Relaxed crystal structures

Mo4N3 (P63/mmc), relaxed in r2SCAN:
{"group": "P6_3/mmc", "cell": {"a": 2.881, "c": 21.192}, "sites": [["Mo", "4f", "1/3", "2/3", 0.1836], ["Mo", "4f", "1/3", "2/3", 0.0504], ["N", "2d", "1/3", "2/3", 0.75], ["N", "4f", "1/3", "2/3", 0.6199]]}
